Relaxed point defects in CdInBr3 (Pnma)

Each is one defect in a periodic cell, named by the atoms that it adds and removes. Nearby atoms may have rearranged, and its site needn't be the most stable one. Unless it was free, the lattice is the bulk crystal's, which may come from another functional.

Cd in place of one Br atom (Br35Cd13In12, charge +1), relaxed in r2SCAN+rVV10:
60
Lattice="7.7858 0 -7.1855 0 -10.7379 0 -7.7858 0 -14.371" pbc="T T T"
Br -2.402 -4.979 -19.235
Br 0.248 -8.221 -18.293
Cd -0.385 -0.204 -18.004
Cd -0.027 -5.392 -17.921
In -3.25 -8.047 -17.701
Br 0.152 -2.714 -17.113
Br 2.445 -5.766 -16.638
Br -1.431 -10.341 -15.571
Br -1.47 -5.861 -15.632
Br -3.944 -2.714 -14.979
In 0.777 -7.954 -14.569
In -7.124 -8.05 -14.476
Cd -3.92 -5.397 -14.387
Cd -3.893 -0.022 -14.356
In -0.742 -2.631 -14.031
Br -3.959 -8.072 -13.668
Br 3.879 -7.932 -13.624
Br 1.423 -4.916 -13.137
Br 1.441 -0.415 -13.11
Br -6.362 -5.027 -13.032
Br -6.209 -0.431 -12.693
Br -2.437 -5.081 -12.063
Br -2.53 -0.435 -11.985
Br -0.172 -8.024 -11.535
In 3.2 -2.543 -11.08
In -4.561 -2.899 -11.033
Cd -0.039 -10.732 -10.842
Cd 0.108 -5.318 -10.771
In 4.639 -8.061 -10.556
In -3.019 -7.787 -10.6
Br 0.035 -2.682 -10.114
Cd -5.207 -9.767 -9.809
Br 2.428 -10.273 -9.571
Br 2.475 -5.872 -9.529
Br -1.478 -5.889 -8.562
Br -1.37 -10.248 -8.503
Br 6.359 -5.77 -8.469
Br 6.348 -10.343 -8.448
Br 4.012 -2.702 -7.912
Br -3.839 -2.623 -7.917
Cd -3.973 -10.586 -7.424
In 0.739 -8.038 -7.416
Cd 3.841 -10.729 -7.306
Cd 3.897 -5.39 -7.21
Cd -3.846 -5.265 -7.159
In 7.094 -2.705 -7.038
In -0.729 -2.529 -6.965
Br 3.893 -8.069 -6.491
Br 1.474 -4.909 -5.93
Br 1.493 -0.452 -5.851
Br -2.462 -0.352 -5.015
Br -2.42 -4.816 -4.886
Br 5.119 -0.49 -4.88
Br -0.033 -8.046 -4.299
In 3.108 -2.828 -3.802
Cd -0.063 -10.732 -3.619
Cd -0.028 -5.377 -3.645
Br 0.031 -2.681 -2.927
Br 2.388 -5.908 -2.277
Br 2.346 -10.24 -2.164

Cd in place of one Br atom (Br35Cd13In12, charge +3), loosely relaxed in r2SCAN+rVV10:
60
Lattice="7.7858 0 -7.1855 0 -10.7379 0 -7.7858 0 -14.371" pbc="T T T"
Br -2.384 -4.934 -19.35
Br 0.15 -8.031 -18.443
Cd -0.405 -0.31 -18.177
Cd -0.036 -5.305 -17.984
In -3.258 -7.994 -17.804
Br 0.169 -2.722 -17.152
Br 2.402 -5.734 -16.585
Br -5.349 -10.174 -16.492
Br -1.252 -10.231 -15.764
Br -1.531 -5.789 -15.701
Br -3.97 -2.634 -15.09
In -7.15 -7.935 -14.729
Cd -3.582 -0.035 -14.498
In 0.505 -7.844 -14.408
Cd -3.897 -5.301 -14.399
Cd 3.784 -5.079 -14.341
In -0.769 -2.822 -14.072
Br 3.769 -8.243 -13.995
Br -3.817 -8.078 -13.756
Cd 3.912 -0.166 -13.814
Br 1.329 -0.467 -13.155
Br -6.289 -4.983 -13.089
Br 1.385 -5.006 -13.048
Br -6.01 -0.205 -12.487
Br -2.417 -5.022 -12.076
Br -2.409 -0.538 -12.077
Cd -4.966 -8.57 -11.358
Br -0.434 -8.121 -11.263
In -4.5 -2.915 -11.107
In 3.115 -2.859 -10.893
Cd 0.008 -0.159 -10.79
Cd -0.038 -5.39 -10.705
In 4.634 -8.042 -10.621
Br 0.016 -2.776 -9.883
Br 2.385 -10.267 -9.564
In -2.872 -8.255 -9.627
Br 2.384 -5.915 -9.533
Br 6.298 -5.781 -8.557
Br -1.525 -10.329 -8.456
Br -1.675 -6.052 -8.489
Br 6.451 -10.335 -8.351
Br -3.848 -2.476 -7.985
Br 4.015 -2.722 -7.911
In 0.826 -8.159 -7.352
Cd 3.9 -0.02 -7.37
Cd 3.853 -5.419 -7.243
In 7.123 -2.744 -7.093
In -0.637 -2.64 -6.696
Br 3.855 -8.077 -6.567
Br 1.396 -4.98 -6.006
Br 1.45 -0.425 -5.905
Br -2.511 -5.033 -4.931
Br 5.026 -0.404 -4.869
Br -2.383 -0.561 -4.534
Br -0.059 -8.096 -4.258
In 3.163 -2.877 -3.895
Cd 0.017 -5.419 -3.664
Cd 0.155 -0.022 -3.5
Br 0.073 -2.749 -2.945
Br 2.431 -5.862 -2.327

Cd in place of one Br atom (Br35Cd13In12, charge -1), loosely relaxed in r2SCAN+rVV10:
60
Lattice="7.7858 0 -7.1855 0 -10.7379 0 -7.7858 0 -14.371" pbc="T T T"
Br -2.324 -0.402 -19.279
Br -0.194 -7.946 -18.903
Cd 0.16 -10.697 -18.052
Cd -0.055 -5.457 -17.924
In -3.174 -8.107 -17.765
Br -0.125 -2.894 -17.234
Br 2.404 -5.989 -16.692
Cd 2.26 -10.502 -16.397
Br -1.624 -10.279 -15.553
Br -1.5 -6.072 -15.567
Br -3.786 -2.739 -15.11
In -7.051 -8.065 -14.74
In 0.746 -8.165 -14.569
Cd -3.895 -10.704 -14.288
Cd -3.894 -5.394 -14.336
In -0.764 -2.669 -14.142
Br -4.11 -8.014 -13.433
Br -6.329 -0.532 -13.353
Br 3.764 -7.816 -13.322
Br 1.361 -4.91 -13.109
Br -6.302 -4.831 -13.069
Br 1.381 -0.441 -13.046
Br -2.513 -4.769 -12.011
Br -2.613 -0.504 -11.832
Br -0.326 -8.04 -11.635
In 3.177 -2.62 -11.147
In -4.827 -2.791 -10.983
Cd -0.02 -0.056 -10.852
Cd -0.062 -5.381 -10.814
In -3.244 -8.324 -10.329
In 4.684 -8.008 -10.334
Br 0.125 -2.738 -10.027
Br 2.514 -10.258 -9.579
Br 2.434 -5.838 -9.552
Br 6.367 -10.338 -8.52
Br -1.092 -10.25 -8.463
Br -1.489 -6.01 -8.535
Br 6.382 -5.728 -8.439
Br 3.955 -2.67 -7.987
Br -3.852 -2.779 -7.859
In 0.86 -7.971 -7.389
Cd -3.666 -10.396 -7.311
Cd -3.893 -5.347 -7.197
Cd 3.883 -5.327 -7.221
Cd 3.938 -0.002 -7.242
In 7.062 -2.759 -6.957
In -0.743 -2.64 -6.936
Br 3.976 -8.042 -6.581
Br 1.464 -4.898 -5.952
Br 1.547 -0.435 -5.929
Br -2.356 -0.374 -4.973
Br 5.282 -4.904 -4.906
Br -2.33 -4.779 -4.866
Br -0.05 -8.001 -4.298
In 3.282 -2.607 -3.818
Cd 0.057 -10.706 -3.644
Cd 0.044 -5.314 -3.593
Br 0.17 -2.647 -2.878
Br 2.469 -10.279 -2.391
Br 2.454 -5.837 -2.317

Cd in place of one Br atom (Br35Cd13In12, charge +2, atomic moments summing to 0.6 μB), loosely relaxed in r2SCAN+rVV10:
60
Lattice="7.7858 0 -7.1855 0 -10.7379 0 -7.7858 0 -14.371" pbc="T T T"
Br -2.423 -4.98 -19.264
Br 0.191 -8.164 -18.253
Cd -0.468 -0.23 -18.018
Cd -0.071 -5.377 -17.911
In -3.292 -8.047 -17.74
Br 0.14 -2.73 -17.114
Br 2.466 -5.736 -16.623
Br -5.444 -10.241 -16.453
Br -1.404 -10.33 -15.582
Br -1.497 -5.872 -15.615
Br -3.959 -2.704 -14.943
In 0.751 -7.978 -14.63
In -7.166 -7.986 -14.499
Cd -3.949 -5.401 -14.401
Cd -3.827 -0.022 -14.353
Cd 3.901 -5.244 -14.329
In -0.716 -2.651 -14.054
Br -3.947 -8.081 -13.638
Br 3.83 -7.977 -13.621
Br 1.4 -4.963 -13.151
Br 1.468 -0.381 -13.197
Br -6.356 -5.031 -13.012
Br -6.048 -0.302 -12.371
Br -2.425 -5.138 -12.05
Br -2.466 -0.502 -12.01
Br -0.28 -8.052 -11.543
In 3.215 -2.566 -11.089
In -4.544 -2.947 -11.008
Cd -0.015 -0.029 -10.873
Cd 0.157 -5.314 -10.747
In -2.94 -7.614 -10.633
In 4.668 -8.108 -10.549
Cd -5.067 -9.465 -10.122
Br 0.042 -2.696 -10.086
Br 2.398 -10.268 -9.607
Br 2.476 -5.938 -9.549
Br -1.56 -5.982 -8.611
Br -1.429 -10.241 -8.533
Br 6.341 -5.734 -8.482
Br 6.359 -10.349 -8.411
Br 4.009 -2.714 -7.943
Br -3.881 -2.541 -7.923
In 0.74 -8.101 -7.364
Cd -3.861 -10.586 -7.279
Cd 3.836 -0.01 -7.346
Cd 3.859 -5.406 -7.223
In 7.074 -2.758 -7.069
In -0.705 -2.517 -6.926
Br 3.878 -8.083 -6.526
Br 1.438 -4.916 -5.967
Br 1.487 -0.438 -5.866
Br -2.436 -4.837 -4.922
Br 5.054 -0.478 -4.878
Br -2.413 -0.379 -4.92
Br -0.009 -8.06 -4.265
In 3.117 -2.862 -3.789
Cd -0.028 -5.386 -3.667
Cd -0.002 -0.009 -3.566
Br 0.025 -2.703 -2.937
Br 2.375 -5.907 -2.281

Cd in place of one In atom (Br36Cd13In11, charge +1), relaxed in r2SCAN+rVV10:
60
Lattice="7.7858 0 -7.1855 0 -10.7379 0 -7.7858 0 -14.371" pbc="T T T"
Br -2.482 -4.926 -19.18
Br -2.48 -0.434 -19.183
Br 0.08 -8.051 -18.618
Cd -0.038 -5.266 -18.074
Cd -0.042 -0.124 -18.056
In -3.173 -8.059 -17.692
Br 0.109 -2.696 -17.136
Br 2.407 -10.25 -16.735
Br 2.393 -5.862 -16.713
Br -5.305 -10.312 -16.644
Br -5.308 -5.806 -16.645
Cd 0.88 -8.06 -15.744
Br -1.113 -10.039 -15.586
Br -1.129 -6.061 -15.58
Br -3.67 -2.685 -15.162
In -7.045 -8.048 -14.722
Cd 3.86 -10.728 -14.399
Cd -3.825 -5.364 -14.401
Cd 3.858 -5.388 -14.378
Cd -3.873 -0.022 -14.372
In -0.613 -2.683 -13.955
Br 3.039 -8.06 -13.872
Br -3.927 -8.062 -13.763
Br -6.31 -4.858 -13.134
Br -6.34 -0.52 -13.129
Br 1.52 -4.786 -13.016
Br 1.516 -0.585 -13.008
Br -2.442 -4.945 -12.099
Br -2.437 -0.427 -12.107
Br -0.085 -8.039 -11.656
In -4.585 -2.692 -11.078
In 3.201 -2.679 -10.993
Cd 0.018 -10.663 -10.784
Cd 0.019 -5.425 -10.775
In -3.054 -8.032 -10.674
In 4.545 -8.066 -10.639
Br 0.017 -2.688 -10.12
Br 2.396 -10.223 -9.432
Br 2.398 -5.888 -9.436
Br 6.279 -10.272 -8.483
Br -1.522 -10.237 -8.504
Br -1.531 -5.865 -8.484
Br 6.285 -5.819 -8.453
Br -3.826 -2.682 -7.939
Br 3.868 -2.68 -7.78
In 0.695 -8.056 -7.323
Cd 3.868 -10.729 -7.162
Cd 3.861 -5.385 -7.162
In -0.723 -2.694 -7.03
In 7.008 -2.715 -6.987
Br 3.826 -8.061 -6.418
Br 1.424 -4.943 -5.871
Br 1.418 -0.428 -5.857
Br -2.468 -5.031 -4.909
Br -2.476 -0.301 -4.92
Br 0.01 -8.043 -4.137
In 3.113 -2.681 -3.866
Cd -0.036 -5.353 -3.581
Cd -0.038 -0.016 -3.585
Br -0.015 -2.69 -2.881

Cd in place of one In atom (Br36Cd13In11, charge +2, atomic moments summing to 0.8 μB), relaxed in r2SCAN+rVV10:
60
Lattice="7.7858 0 -7.1855 0 -10.7379 0 -7.7858 0 -14.371" pbc="T T T"
Br -2.449 -4.879 -19.181
Br -2.45 -0.499 -19.181
Br 0.092 -8.058 -18.631
Cd -0.028 -5.251 -18.047
Cd -0.038 -0.145 -18.024
In -3.178 -8.064 -17.722
Br 0.169 -2.698 -16.881
Br 2.455 -10.258 -16.769
Br 2.437 -5.851 -16.75
Br -5.3 -10.36 -16.633
Br -5.302 -5.77 -16.636
Cd 0.868 -8.066 -15.756
Br -1.124 -10.025 -15.608
Br -1.137 -6.09 -15.608
Br -3.289 -2.682 -15.222
In -7.055 -8.04 -14.702
Cd 3.813 -10.729 -14.405
Cd -3.849 -5.39 -14.409
Cd 3.793 -5.375 -14.383
Cd -3.925 -0.006 -14.363
Br 2.939 -8.051 -13.854
In -0.64 -2.648 -13.914
Br -3.913 -8.066 -13.702
Br -6.28 -4.801 -13.106
Br 1.333 -4.659 -13.118
Br 1.346 -0.686 -13.102
Br -6.322 -0.598 -13.096
Br -2.309 -0.617 -12.252
Br -2.317 -4.754 -12.241
Br -0.098 -8.04 -11.641
In -4.578 -2.704 -10.994
In 3.218 -2.68 -10.93
Cd 0.027 -10.661 -10.728
Cd 0.018 -5.422 -10.733
In 4.577 -8.066 -10.588
In -3.023 -8.031 -10.609
Br 0.022 -2.677 -10.062
Br 2.413 -10.249 -9.464
Br 2.409 -5.846 -9.478
Br 6.284 -10.275 -8.493
Br -1.561 -10.208 -8.514
Br -1.568 -5.867 -8.498
Br 6.284 -5.82 -8.462
Br -3.83 -2.68 -7.904
Br 3.862 -2.68 -7.787
In 0.692 -8.04 -7.347
Cd 3.871 -10.733 -7.15
Cd 3.861 -5.383 -7.157
In -0.734 -2.704 -6.963
In 6.995 -2.727 -7.031
Br 3.833 -8.062 -6.444
Br 1.43 -4.942 -5.869
Br 1.423 -0.437 -5.849
Br -2.538 -5.06 -4.936
Br -2.543 -0.273 -4.942
Br 0.029 -8.042 -4.158
In 3.094 -2.689 -3.844
Cd -0.071 -5.362 -3.601
Cd -0.067 -0.01 -3.602
Br -0.072 -2.696 -2.941

In in place of one Br atom (Br35Cd12In13, charge +2), relaxed in r2SCAN+rVV10:
60
Lattice="7.7858 0 -7.1855 0 -10.7379 0 -7.7858 0 -14.371" pbc="T T T"
Br -2.376 -4.898 -19.294
Br -2.382 -0.452 -19.283
Br -0.121 -8.037 -18.622
Cd -0.058 -0.05 -17.874
In -3.259 -8.057 -17.83
Cd -0.099 -5.303 -17.84
Br 0.21 -2.683 -17.114
Br 2.412 -10.246 -16.689
Br 2.393 -5.882 -16.718
Br -5.363 -10.16 -16.601
Br -1.546 -10.112 -15.642
Br -1.563 -6.009 -15.614
Br -3.572 -2.654 -15.553
In -7.151 -8.082 -14.81
In 0.724 -8.073 -14.578
Cd -3.909 -5.071 -14.492
Cd -3.904 -0.241 -14.457
Cd 3.884 -5.35 -14.352
Cd 3.87 -0.053 -14.344
In -0.645 -2.693 -13.969
Br 3.974 -8.07 -13.803
Br 1.428 -4.977 -13.171
Br -6.274 -4.967 -13.062
Br -6.28 -0.383 -13.06
Br 1.416 -0.415 -13.145
In -5.024 -7.889 -12.157
Br -2.536 -5.153 -12.147
Br -2.527 -0.189 -12.131
Br -0.102 -8.057 -11.43
In -4.495 -2.666 -11.004
In 3.166 -2.705 -10.973
Cd 0.007 -5.375 -10.836
Cd 0.023 -0.015 -10.814
In 4.603 -8.051 -10.611
Br -0.142 -2.705 -10.278
In -2.811 -8.11 -9.93
Br 2.447 -10.339 -9.544
Br 2.433 -5.797 -9.549
Br -1.445 -10.394 -8.5
Br 6.387 -10.267 -8.522
Br 6.39 -5.831 -8.498
Br -1.457 -5.742 -8.497
Br -3.852 -2.7 -7.921
Br 4.04 -2.685 -7.882
In 0.766 -8.059 -7.371
Cd 3.943 -10.727 -7.256
Cd 3.938 -5.39 -7.272
In -0.684 -2.704 -7.011
In 7.155 -2.686 -6.971
Br 3.869 -8.058 -6.599
Br 1.498 -5.005 -5.952
Br 1.496 -0.374 -5.937
Br -2.412 -4.868 -4.899
Br -2.42 -0.518 -4.901
Br -0.025 -8.053 -4.253
In 3.174 -2.691 -4.244
Cd 0.022 -5.339 -3.651
Cd 0.017 -0.042 -3.659
Br 0.203 -2.691 -2.89
Br 2.428 -5.937 -2.25

In in place of one Br atom (Br35Cd12In13, charge +4), relaxed in r2SCAN+rVV10:
60
Lattice="7.7858 0 -7.1855 0 -10.7379 0 -7.7858 0 -14.371" pbc="T T T"
Br -2.261 -4.865 -19.367
Br -2.267 -0.484 -19.358
Br -0.144 -8.047 -18.383
In -3.41 -8.039 -17.962
Cd -0.371 -5.267 -17.6
Cd -0.361 -0.083 -17.594
Br 0.213 -2.678 -17.054
Br 2.205 -5.781 -16.653
Br 2.21 -10.308 -16.623
Br -1.641 -9.939 -15.416
Br -1.629 -6.137 -15.403
Br -3.836 -2.667 -15.427
In 0.798 -8.053 -14.485
Cd -3.876 -5.129 -14.482
Cd -3.898 -0.199 -14.538
Cd 3.857 -5.347 -14.281
Cd 3.835 -0.06 -14.26
In -0.737 -2.702 -14.012
Br 3.75 -8.07 -13.602
Br 1.391 -4.855 -13.182
Br 1.364 -0.512 -13.193
Br -5.85 -10.113 -13.015
Br -5.901 -5.945 -13.04
Br -2.455 -4.901 -12.019
Br -2.404 -0.297 -11.973
Br -0.176 -8.033 -11.446
In -5.23 -7.99 -11.255
In -4.479 -2.621 -10.993
In 3.263 -2.733 -10.936
Cd 0.007 -5.208 -10.828
Cd 0.068 -0.254 -10.809
In 4.65 -8.038 -10.553
In -2.572 -8.187 -10.358
Br 0.093 -2.728 -9.765
Br 2.404 -10.23 -9.675
Br 2.403 -5.876 -9.666
Br -1.753 -6.132 -8.681
Br -1.69 -10.047 -8.607
Br 6.398 -10.484 -8.539
Br 6.404 -5.626 -8.522
Br -3.754 -2.696 -8.009
Br 4.182 -2.679 -7.855
Cd 3.888 -10.712 -7.39
In 0.82 -8.03 -7.434
Cd 3.903 -5.403 -7.393
In 7.248 -2.667 -7.13
Br 3.951 -8.063 -6.674
In -0.691 -2.709 -6.626
Br 1.484 -5.009 -6.114
Br 1.454 -0.363 -6.124
Br -2.421 -4.96 -4.902
Br -2.441 -0.447 -4.89
Br -0.037 -8.05 -4.344
In 3.194 -2.683 -4.276
Cd 0.083 -5.371 -3.717
Cd 0.053 -0.01 -3.737
Br 0.125 -2.696 -3.114
Br 2.48 -10.309 -2.483
Br 2.503 -5.793 -2.448
In 0.551 -8.059 -0.889

In in place of one Br atom (Br35Cd12In13, charge +3, atomic moments summing to 0.7 μB), relaxed in r2SCAN+rVV10:
60
Lattice="7.7858 0 -7.1855 0 -10.7379 0 -7.7858 0 -14.371" pbc="T T T"
Br -2.292 -4.836 -19.344
Br -2.284 -0.517 -19.336
Br -0.176 -8.035 -18.541
In -3.403 -8.035 -17.901
Cd -0.272 -0.038 -17.658
Cd -0.304 -5.302 -17.642
Br 0.153 -2.676 -17.028
Br 2.235 -5.85 -16.658
Br 2.253 -10.251 -16.648
Br -1.693 -9.98 -15.485
Br -1.693 -6.106 -15.458
Br -3.645 -2.668 -15.465
In 0.767 -8.055 -14.499
Cd -3.942 -5.075 -14.417
Cd -3.942 -0.258 -14.424
Cd 3.843 -5.312 -14.337
Cd 3.826 -0.086 -14.328
In -0.732 -2.699 -13.931
Br 3.853 -8.071 -13.77
Br 1.394 -4.912 -13.162
Br 1.374 -0.473 -13.154
Br -6.175 -5.317 -13.034
Br -6.159 -0.007 -13.022
Br -2.514 -4.988 -11.997
Br -2.487 -0.349 -12.004
In -5.161 -7.969 -11.618
Br -0.225 -8.054 -11.407
In -4.631 -2.653 -11.085
In 3.255 -2.71 -10.959
Cd 0.012 -5.27 -10.815
Cd 0.034 -0.143 -10.801
In 4.665 -8.053 -10.616
In -2.656 -8.108 -10.088
Br 0.09 -2.709 -9.919
Br 2.451 -10.282 -9.622
Br 2.446 -5.85 -9.63
Br 6.424 -10.332 -8.563
Br -1.577 -5.974 -8.553
Br -1.552 -10.18 -8.547
Br 6.421 -5.771 -8.542
Br -3.793 -2.692 -8.062
Br 4.248 -2.679 -7.918
In 0.893 -8.046 -7.44
Cd 3.952 -5.381 -7.354
Cd 3.953 -10.735 -7.34
In 7.306 -2.669 -7.049
In -0.705 -2.706 -6.773
Br 3.974 -8.063 -6.646
Br 1.508 -4.972 -6.092
Br 1.495 -0.406 -6.078
Br -2.427 -4.925 -4.926
Br -2.434 -0.458 -4.925
Br 0.005 -8.048 -4.345
In 3.179 -2.687 -4.213
Cd 0.071 -5.36 -3.724
Cd 0.067 -0.015 -3.73
Br 0.096 -2.694 -3.061
Br 2.469 -10.288 -2.395
Br 2.471 -5.806 -2.391
In 0.637 -8.055 -0.632

In in place of one Cd atom (Br36Cd11In13, charge -1), relaxed in r2SCAN+rVV10:
60
Lattice="7.7858 0 -7.1855 0 -10.7379 0 -7.7858 0 -14.371" pbc="T T T"
Br -0.048 -7.868 -18.734
Cd 0.001 -5.369 -17.964
In 0.006 -0.002 -17.972
In -3.165 -8.043 -17.78
Br 0.048 -2.869 -17.199
Br 2.493 -5.882 -16.654
Br 2.623 -10.297 -16.548
Br -1.515 -5.959 -15.616
Br -1.603 -10.184 -15.522
Br -3.683 -2.739 -15.196
In -7.07 -8.054 -14.645
In 0.746 -8.089 -14.621
Cd -3.892 -5.37 -14.374
Cd -3.889 0 -14.371
In -0.717 -2.698 -14.1
Br 3.84 -8.031 -13.552
Br -4.102 -8.001 -13.549
Br -6.177 -0.556 -13.236
Br 1.442 -4.952 -13.104
Br -6.266 -4.782 -13.127
Br 1.464 -0.429 -13.072
Br -2.407 -4.859 -12.034
Br -2.422 -0.511 -11.982
Br -0.045 -8.053 -11.493
In 3.159 -2.714 -11.113
In -4.621 -2.698 -10.969
Cd -0.012 -5.378 -10.782
Cd -0.015 -0.026 -10.794
In -3.159 -8.091 -10.499
In 4.639 -8.022 -10.446
Br 0.131 -2.709 -10.016
Br 2.444 -10.276 -9.548
Br 2.434 -5.832 -9.523
Br 6.325 -10.312 -8.492
Br 6.35 -5.787 -8.453
Br -1.367 -10.281 -8.433
Br -1.434 -5.832 -8.441
Br 3.95 -2.71 -8.007
Br -3.846 -2.704 -7.816
In 0.74 -8.026 -7.452
Cd 3.799 -0.034 -7.257
Cd -3.878 -5.387 -7.179
Cd 3.881 -5.354 -7.194
Cd -3.794 -10.707 -7.119
In -0.735 -2.712 -6.931
In 7.046 -2.662 -6.942
Br 3.852 -8.037 -6.563
Br 1.436 -4.906 -5.936
Br 1.372 -0.459 -5.945
Br 5.167 -0.441 -5.011
Br -2.427 -4.907 -4.852
Br 5.294 -4.856 -4.904
Br -2.435 -0.466 -4.832
Br -0.126 -8.031 -4.364
In 3.161 -2.646 -3.874
Cd 0.022 -10.712 -3.583
Cd 0.017 -5.363 -3.593
Br 0.049 -2.687 -2.882
Br 2.427 -10.229 -2.394
Br 2.409 -5.883 -2.34
